Relaxed structures: amorphous Ge35Te40S25

A learned potential made each cell by melting and quenching, and DFT then relaxed it at 0 K.

A cell of the glass, with its volume free (35 Ge, 25 S and 40 Te atoms), relaxed in r2SCAN+rVV10:
100
Lattice="14.5883 0 0 0 14.5883 0 0 0 14.5883" pbc="T T T"
Ge 13.259 11.168 0.049
Ge 11.159 2.974 0.155
S 1.673 1.333 0.291
S 11.463 9.818 0.29
Ge 9.714 11.23 0.374
S 12.837 1.682 0.771
Te 8.04 5.105 0.874
S 7.994 9.832 0.879
Te 0.046 5.164 1.015
S 3.027 10.927 0.994
Te 3.774 7.043 1.182
S 14.142 12.146 1.853
Te 10.187 13.148 2.021
Ge 2.562 9.101 2.205
Te 4.35 3.363 2.329
Ge 2.282 1.73 2.397
Te 10.226 4.191 2.354
S 0.439 8.58 2.602
Te 6.591 7.697 3.074
S 2.716 14.195 3.083
Te 6.481 12.076 3.328
Ge 14.114 10.502 3.376
S 0.725 2.713 3.562
S 12.031 9.751 3.693
Te 9.935 1.738 3.76
Ge 13.997 0.732 3.934
Ge 10.649 11.539 4.122
Ge 5.462 9.85 4.243
Te 3.148 4.958 4.341
S 3.26 9.497 4.28
Te 9.017 7.942 4.44
Ge 5.433 6.007 4.896
Te 12.154 2.294 5.178
Te 7.311 4.258 5.168
S 0.452 11.264 5.232
Ge 2.718 14.387 5.322
S 11.833 12.932 5.449
Te 14.269 5.9 5.537
Te 5.056 1.193 5.55
Ge 8.828 10.422 5.552
Ge 5.919 13.231 5.642
Te 0.565 0.556 6.44
Ge 13.026 11.235 6.439
Te 3.669 12.26 6.493
Ge 12.269 8.738 6.613
Te 6.192 9.653 6.737
Te 11.905 5.648 6.954
Ge 5.221 7.213 7.046
Te 8.069 13.021 7.114
Ge 0.808 6.818 7.738
Ge 7.02 4.142 7.784
Te 10.087 9.753 7.785
Te 2.974 8.209 7.861
Te 9.061 2.447 8.241
Ge 5.007 1.278 8.274
S 4.974 3.527 8.524
Te 7.193 6.57 8.651
Ge 7.362 0.418 8.775
Te 12.628 1.829 8.768
Te 1.02 4.382 8.759
Te 13.491 12.541 8.877
Te 13.566 8.285 9.008
S 1.702 11.17 8.961
Ge 12.839 4.46 9.322
Te 2.638 0.572 9.41
Te 10.851 13.123 9.588
Te 5.306 11.976 10.002
Ge 2.824 12.601 10.227
Te 10.171 6.477 10.325
Ge 14.514 10.501 10.437
Ge 10.631 1.756 10.48
S 7.909 14.528 10.93
S 11.499 9.61 11.243
Ge 0.935 4.68 11.401
Ge 10.205 4.116 11.453
Te 7.651 9.107 11.667
Ge 5.891 13.826 11.705
S 7.915 3.766 11.815
Ge 11.072 11.715 11.774
Te 4.312 1.357 11.889
S 14.317 6.442 11.86
Te 14.356 2.399 11.991
S 3.222 9.19 12.337
Te 6.189 6.855 12.448
S 2.728 4.981 12.642
Ge 10.195 8.113 12.551
Te 2.011 12.981 12.664
S 9.152 12.005 12.891
Te 12.759 13.158 13.086
S 11.392 4.666 13.342
Ge 1.306 6.672 13.647
Ge 2.009 10.571 13.599
Ge 4.784 8.543 13.849
S 0.011 9.57 13.782
Ge 6.532 10.347 13.807
Ge 7.874 2.986 13.873
S 9.554 1.526 14.197
Te 6.096 12.957 14.174
Te 5.722 1.652 14.444
Ge 0.045 2.86 14.536

A cell of the glass, with its volume free (35 Ge, 25 S and 40 Te atoms), relaxed in r2SCAN+rVV10:
100
Lattice="14.3898 0 0 0 14.3898 0 0 0 14.3898" pbc="T T T"
Te 2.614 13.183 0.046
Ge 1.536 9.445 0.13
Te 6.196 7.13 0.202
S 9.908 1.452 0.518
Ge 6.565 11.82 0.52
Ge 11.156 12.29 0.584
Te 4.844 0.247 1.139
S 8.234 10.126 1.198
Ge 11.006 3.232 1.272
Te 14.372 7.775 1.334
Te 6.564 2.917 1.593
Te 2.652 11.028 1.875
Te 13.496 12.068 1.903
Te 8.873 4.709 2.139
S 8.259 13.6 2.49
Ge 9.623 11.775 2.597
Ge 13.301 9.547 2.927
S 11.125 9.111 3.011
Te 12.88 2.944 3.105
Ge 10.665 6.766 3.294
Te 3.75 8.325 3.448
Te 2.648 4.581 3.53
S 5.286 11.94 3.556
Te 13.109 5.622 3.868
Te 11.92 13.23 3.869
Ge 6.913 13.367 4.246
Te 1.461 0.615 4.391
S 5.969 0.991 4.437
S 7.4 9.124 4.743
Ge 5.353 9.987 4.684
Te 9.998 2.151 4.891
Ge 8.897 10.852 4.923
Ge 4.093 6.181 5.111
Te 0.107 9.939 5.168
Te 6.601 4.621 5.326
S 9.785 6.718 5.395
Ge 2.032 2.98 5.486
Ge 2.869 12.483 5.46
Ge 7.514 2.135 5.632
S 7.968 12.592 6.03
Ge 11.218 5.058 6.156
Ge 12.843 11.851 6.171
S 4.477 13.666 6.714
S 3.8 2.561 6.799
Te 14.242 3.27 6.841
Te 10.469 9.898 6.778
Te 0.703 13.746 6.753
Te 3.873 10.023 6.924
Te 11.334 1.094 7.289
Te 2.587 6.401 7.488
Te 12.853 7.071 7.475
S 7.31 1.301 7.679
Ge 6.989 5.352 7.814
Ge 3.65 4.17 8.316
Te 6.885 7.937 8.329
Ge 4.566 12.145 8.275
Ge 9.24 1.989 8.54
Te 9.406 4.636 8.543
Ge 0.242 5.318 8.56
Te 10.292 11.635 9.079
Te 13.069 11.744 9.158
S 5.648 4.339 9.3
Te 1.065 9.076 9.534
Te 6.641 12.138 9.81
S 2.245 3.511 9.948
Te 11.712 7.614 9.978
Te 12.888 0.607 10.057
S 5.092 1.239 10.089
Te 2.708 12.758 10.071
Te 5.052 7.874 10.43
Te 12.537 3.298 10.693
Ge 1.477 6.672 10.838
Te 8.807 1.086 10.894
Ge 13.309 9.757 11.055
Ge 5.018 13.652 11.233
Ge 10.798 13.759 11.244
Ge 3.548 2.278 11.255
Ge 2.762 10.204 11.4
S 8.353 9.352 11.893
Te 13.402 6.584 11.963
Te 8.486 4.093 12.339
S 2.116 1.068 12.406
Ge 6.29 8.813 12.578
S 4.42 3.615 12.9
Te 0.607 11.31 12.88
Te 2.835 7.641 13.147
Ge 13.402 3.151 13.167
Ge 6.236 0.166 13.303
S 5.231 10.614 13.296
Ge 6.541 2.71 13.413
S 11.245 10.653 13.398
S 7.957 13.143 13.384
S 0.91 4.204 13.62
Ge 11.333 0.156 13.689
Ge 9.445 9.412 13.836
S 13.406 1.08 14.075
S 11.892 4.559 14.142
S 10.299 7.364 14.115
Ge 8.484 6.007 14.158
Ge 2.481 2.517 14.301

A cell of the glass, with its volume free (35 Ge, 25 S and 40 Te atoms), relaxed in r2SCAN+rVV10:
100
Lattice="14.5473 0 0 0 14.5473 0 0 0 14.5473" pbc="T T T"
S 9.876 1.687 0.021
Te 9.666 6.236 0.123
Te 5.208 8.296 0.17
Te 11.463 13.355 0.496
S 0.571 2.687 0.627
S 3.905 4.1 0.58
Ge 7.812 2.186 0.71
Te 5.017 12.509 0.683
Ge 13.046 3.412 0.77
Ge 7.638 4.689 0.837
Ge 2.712 14.019 0.861
Ge 0.04 8.077 1.013
Ge 1.365 11.862 1.401
Ge 1.655 4.622 1.578
Te 9.056 9.061 1.739
Ge 13.512 12.317 1.703
Ge 11.164 2.077 1.862
S 13.118 5.324 2.01
Ge 10.936 5.752 2.349
Ge 3.807 9.52 2.332
Ge 6.608 7.933 2.355
S 12.663 10.331 2.371
S 2.781 7.428 2.688
Ge 6.699 12.979 2.688
Te 2.93 1.178 2.895
Te 7.401 0.969 3.01
Te 6.581 5.483 3.081
Te 8.67 11.371 3.414
Te 9.977 3.683 3.534
S 1.533 10.97 3.52
Te 11.026 0.064 3.581
Te 10.571 7.885 3.807
Te 13.715 13.992 3.765
S 5.693 9.115 3.907
Ge 14.075 10.035 4.08
Te 14.025 7.451 4.732
Ge 2.122 7.428 4.789
Te 5.384 12.51 4.87
Ge 4.075 0.2 4.955
Te 3.123 4.998 5.489
Te 14.346 3.763 5.671
Te 5.518 2.124 5.975
Te 13.285 11.432 6.101
Te 2.842 9.469 6.223
S 2.252 14.405 6.199
Te 5.228 6.17 6.821
S 11.501 5.582 6.933
S 8.509 7.467 7.007
S 11.463 1.78 7.1
S 9.643 10.822 7.196
Te 8.176 14.477 7.259
Te 13.135 8.942 7.427
Ge 12.559 3.674 7.483
Ge 1.743 3.965 7.652
Te 7.989 3.912 7.832
S 6.264 10.042 7.932
Ge 9.637 5.889 8.148
Ge 3.538 7.775 8.069
Ge 2.962 0.159 8.271
Ge 9.562 1.897 8.286
Ge 8.353 9.359 8.252
Ge 9.543 12.654 8.524
Te 4.485 2.267 8.623
Te 1.399 6.48 8.792
S 4.251 13.025 8.994
Te 12.07 13.066 8.995
S 0.904 0.278 9.108
S 1.438 10.535 9.462
S 13.417 3.848 9.584
Ge 5.218 8.87 9.561
Te 12.274 10.379 9.766
S 8.184 12.259 10.283
Ge 2.98 11.806 10.375
S 6.589 7.328 10.467
Ge 8.559 8.436 10.526
Te 10.298 6.543 10.551
Te 10.033 1.68 10.838
Ge 12.476 2.546 11.183
Ge 1.263 0.783 11.255
Te 13.98 7.78 11.424
Ge 0.066 10.514 11.42
Te 2.758 2.9 11.464
Te 3.452 6.23 11.469
Te 4.765 10.388 11.593
S 13.683 0.821 12.007
Ge 0.882 5.484 12.246
Ge 9.28 11.685 12.156
Te 11.689 12.664 12.373
Te 2.158 13.172 12.45
S 8.868 9.461 12.478
Ge 6.154 13.279 12.83
Te 12.32 4.419 12.996
Te 6.398 1.558 13.126
S 6.696 5.128 13.362
Te 12.55 8.317 13.732
Ge 4.604 5.829 13.759
S 8.153 12.619 13.837
Ge 3.731 2.005 13.909
Te 1.724 9.869 14.298
S 1.252 6.261 14.455

A cell of the glass, with its volume free (35 Ge, 25 S and 40 Te atoms), relaxed in r2SCAN+rVV10:
100
Lattice="14.5294 0 0 0 14.5294 0 0 0 14.5294" pbc="T T T"
S 7.025 8.362 0.074
Ge 7.803 10.443 0.312
Te 12.413 3.427 0.64
Te 7.314 13.954 0.612
Te 5.024 2.572 0.677
Te 2.383 5.913 0.8
Ge 10.84 8.571 0.847
Te 13.429 8.924 0.786
S 3.543 13.674 0.974
Ge 10.931 1.334 1.306
S 1.135 2.14 1.409
Ge 10.984 5.394 1.67
Te 14.194 12.939 1.732
Ge 2.918 3.52 1.799
Ge 1.759 0.046 1.923
S 7.179 5.43 1.869
Ge 7.658 7.612 2.069
Te 6.982 11.485 2.559
Te 8.829 1.941 2.751
S 9.732 8.203 2.793
Ge 12.34 14.495 2.794
Ge 8.978 4.553 2.862
Te 2.056 7.452 3.061
Ge 14.027 7.97 3.117
Te 10.423 12.794 3.294
Te 2.902 10.9 3.467
Te 12.637 5.801 3.669
Te 6.155 8.88 3.771
S 1.991 0.278 4.154
Ge 3.454 3.558 4.213
Ge 0.496 11.825 4.4
S 13.175 1.086 4.511
S 5.405 14.228 4.556
Ge 3.427 13.158 4.675
Te 13.515 9.661 4.978
Ge 11.477 2.614 5.078
Te 1.108 3.878 5.178
Te 4.589 5.694 5.197
Ge 4.725 1.725 5.322
S 6.852 2.464 5.376
Te 9.102 5.414 5.351
Ge 8.174 8.291 5.695
Ge 10.631 13.153 5.831
Ge 6.713 4.551 6.149
Te 9.713 0.949 6.615
Te 9.422 10.977 6.595
Te 13.095 13.076 6.652
Te 4.9 10.896 7.049
Te 13.382 6.137 7.084
S 6.466 7.89 7.222
Te 2.806 12.692 7.167
Ge 12.626 3.528 7.265
Ge 1.78 3.279 7.603
Te 2.412 8.621 7.65
Te 3.926 1.826 7.832
S 9.747 7.492 8.133
S 10.674 3.606 8.521
Te 6.831 13.824 8.546
Te 14.298 2.019 8.625
Ge 0.923 6.672 8.598
Te 6.923 4.426 8.743
Ge 7.713 6.889 8.842
S 13.164 9.81 8.904
Ge 8.532 11.871 8.859
Ge 12.552 11.972 8.914
S 2.345 4.989 8.971
Ge 10.689 1.11 9.222
Ge 11.418 7.065 9.665
Te 4.138 8.219 9.827
Ge 5.236 11.089 9.752
S 14.128 13.32 9.829
S 7.446 10.25 9.916
Te 8.144 1.015 10.293
S 1.883 10.942 10.375
Te 10.493 12.678 10.353
Ge 10.838 4.791 10.522
Ge 1.851 0.711 11.145
Ge 12.961 9.286 11.077
Te 0.31 7.381 11.318
S 12.938 4.389 11.354
Te 7.413 7.553 11.367
Te 4.584 0.471 11.53
S 10.968 8.465 11.504
Ge 0.381 12.093 11.492
Ge 2.354 9.128 11.615
Te 4.208 4.935 11.846
S 9.777 3.369 12.055
Te 6.901 5.088 12.443
S 13.279 10.976 12.515
S 1.668 2.534 12.568
Ge 11.89 2.906 12.599
Te 12.698 0.523 12.683
Ge 3.874 2.577 12.848
S 1.222 13.519 12.974
Te 6.981 12.145 13.07
Ge 3.418 12.562 13.418
Te 10.092 14.394 13.882
Te 2.711 9.665 14.06
S 10.51 6.578 14.354
S 10.036 10.417 14.437

A cell of the glass, with its volume free (35 Ge, 25 S and 40 Te atoms), relaxed in r2SCAN+rVV10:
100
Lattice="14.4447 0 0 0 14.4447 0 0 0 14.4447" pbc="T T T"
Ge 10.13 11.985 0.008
Ge 4.524 9.88 0.117
Te 0.69 0.141 0.478
Ge 8.649 1.214 0.549
S 9.885 3.136 0.452
Ge 3.311 5.831 0.51
S 7.584 5.725 0.851
S 6.666 8.991 0.881
S 8.086 12.188 0.861
Te 4.717 12.561 0.863
Te 0.943 6.835 1.128
Te 14.2 4.363 1.3
S 9.798 9.216 1.472
S 11.83 12.105 1.525
Ge 2.182 12.819 1.55
S 1.216 10.843 1.611
Te 4.072 2.156 1.719
Ge 8.992 4.402 2.042
Ge 6.572 7.145 2.264
Ge 7.925 10.412 2.445
Ge 2.674 9.245 2.538
Ge 11.324 10.251 2.678
Te 4.326 6.083 2.924
Te 10.588 6.275 2.887
Ge 8.494 1.054 3
S 12.971 8.757 3.029
Ge 0.166 0.8 3.089
Te 1.618 3.223 3.158
S 7.981 3.166 3.616
Te 6.399 14.107 3.626
S 12.486 3.085 3.835
Te 4.724 10.692 3.871
Te 2.404 13.816 3.967
Te 10.581 14.394 4.015
S 13.476 12.318 4.54
Te 7.77 7.547 4.564
S 10.234 10.736 4.567
Ge 11.766 4.975 4.81
Ge 13.732 8.602 5.152
Te 1.736 9.51 5.152
Te 4.404 2.619 5.254
Ge 11.488 1.884 5.437
Te 14.006 6.069 5.588
Ge 5.924 9.169 5.629
Ge 11.95 11.413 5.835
Ge 1.037 12.175 5.767
Ge 5.986 0.632 5.994
S 13.303 1.082 6.531
Te 10.386 3.869 6.748
Te 7.61 10.816 6.809
S 12.648 9.559 6.879
S 7.924 0.998 7.034
Te 2.453 2.839 7.134
S 4.637 13.655 7.08
Te 6.099 4.895 7.163
S 10.896 12.729 7.31
Te 2.505 6.984 7.624
Ge 4.694 8.43 7.787
Ge 12.546 14.062 8.033
Te 9.492 7.058 8.129
Ge 5.973 12.226 8.177
Ge 3.715 4.796 8.319
Te 3.761 10.793 8.787
Te 0.22 12.882 8.764
Ge 7.173 6.277 9.063
Ge 7.314 1.191 9.212
S 5.216 1.844 9.267
S 5.947 8.061 9.649
S 11.406 0.664 9.69
Te 13.686 4.566 9.796
Te 13.064 7.437 10.048
Te 7.518 13.155 10.099
Ge 10.563 8.229 10.221
Te 0.773 1.861 10.315
Te 9.077 2.849 10.33
Te 10.903 10.881 10.369
S 3.43 4.569 10.501
Ge 13.782 11.423 10.937
Ge 13.071 0.744 11.221
Ge 5.013 3.028 11.307
Te 7.378 4.808 11.285
Te 3.753 14.027 11.293
Ge 3.645 10.272 11.451
Te 2.583 7.906 11.686
Ge 11.593 4.303 11.77
Ge 0.236 3.751 12.303
S 13.062 13.231 12.28
S 5.616 10.408 12.436
Te 2.073 12.108 12.364
Te 9.267 7.995 12.458
Ge 13.864 7.075 12.735
S 12.65 2.361 12.806
Ge 10.787 10.09 12.919
Ge 5.943 13.408 12.901
Te 4.763 7.009 13.087
Te 10.117 14.34 13.295
S 12.211 5.63 13.559
Te 13.163 9.494 13.769
Te 6.282 1.614 14.023
Te 3.017 3.422 13.983

A cell of the glass, with its volume free (35 Ge, 25 S and 40 Te atoms), relaxed in r2SCAN+rVV10:
100
Lattice="14.5443 0 0 0 14.5443 0 0 0 14.5443" pbc="T T T"
S 12.349 7.453 0.768
Ge 13.697 3.663 1.116
Te 7.08 11.933 1.259
Te 0.715 1.586 1.536
S 8.85 8.468 1.507
Te 4.556 1.705 1.632
Te 9.745 4.939 1.624
Te 2.832 11.763 1.861
Te 3.597 9.147 2.122
Te 7.233 1.654 2.172
Te 10.302 13.546 2.232
Te 13.443 10.716 2.263
Ge 9.139 10.595 2.512
Te 11.017 1.649 2.613
Te 1.409 7.521 2.641
Ge 7.8 4.076 3.141
Te 5.922 5.889 3.086
Te 13.373 4.927 3.35
Ge 12.251 12.568 3.645
Te 3.211 0.873 3.886
Ge 3.614 12.827 4.117
S 5.868 13.137 4.101
Ge 0.405 2.936 4.258
Te 7.544 9.457 4.432
Ge 13.001 9.789 4.608
S 13.651 14.044 4.633
S 11.922 7.838 4.724
Te 2.681 4.071 5.088
Ge 1.988 6.557 5.062
Te 9.382 4.84 5.247
S 10.386 0.911 5.346
S 11.53 11.29 5.361
Ge 6.727 11.65 5.489
S 0.493 9.908 5.644
Te 5.915 6.044 5.886
Te 3.971 7.957 6.026
Ge 12.45 0.502 6.245
Te 6.814 1.891 6.27
Ge 9.276 2.589 6.442
Ge 2.559 12.402 6.429
S 8.458 12.71 6.419
S 0.262 6.439 6.576
Te 14.113 2.374 6.816
Ge 11.317 7.828 6.899
Te 3.401 0.346 7.334
Ge 0.149 8.514 7.351
Te 9.027 8.886 7.447
Te 4.864 11.242 7.395
Te 11.571 5.393 7.645
Ge 7.524 14.367 7.628
S 12.696 9.099 8.175
Te 11.628 13.464 8.191
Ge 5.365 13.585 8.545
S 10.063 2.568 8.551
S 7.826 5.476 8.93
Ge 9.606 0.396 8.989
Ge 4.12 3.181 9.049
S 4.534 5.519 9.171
Te 0.65 12.489 9.18
Ge 1.396 0.541 9.3
Te 1.882 8.907 9.293
S 5.755 8.616 9.43
Te 0.652 4.901 9.715
Te 7.808 11.756 9.783
S 6.192 2.49 9.945
Ge 9.988 5.473 9.895
Ge 2.703 6.45 10.016
Te 9.658 8.291 10.152
Ge 7.259 7.137 10.299
Ge 6.037 10.255 10.928
Ge 4.699 13.502 10.944
Ge 14.069 9.479 11.051
Te 13.105 12.905 11.055
Te 13.699 1.777 11.334
S 4.073 11.335 11.253
S 2.821 0.21 11.358
Ge 3.273 2.589 11.442
S 12.929 7.461 11.542
Te 9.819 0.239 11.603
Ge 6.273 3.65 11.842
Ge 0.97 3.554 11.898
Ge 7.937 13.053 12.01
Ge 5.863 6.056 12.067
Te 3.5 7.095 12.428
S 6.073 14.194 12.545
S 8.334 3.473 12.741
S 6.879 9.477 12.828
S 9.855 6.759 12.925
S 4.607 2.921 13.206
Te 10.711 10.636 13.443
Te 0.814 9.441 13.47
Ge 13.765 7.44 13.57
Ge 8.163 11.202 13.628
Te 14.022 12.863 13.695
Ge 13.865 0.916 13.857
Ge 8.466 5.338 14.004
Te 0.735 5.171 14.098
S 6.468 6.26 14.25
Te 11.619 2.353 14.446
Ge 10.397 8.306 14.498
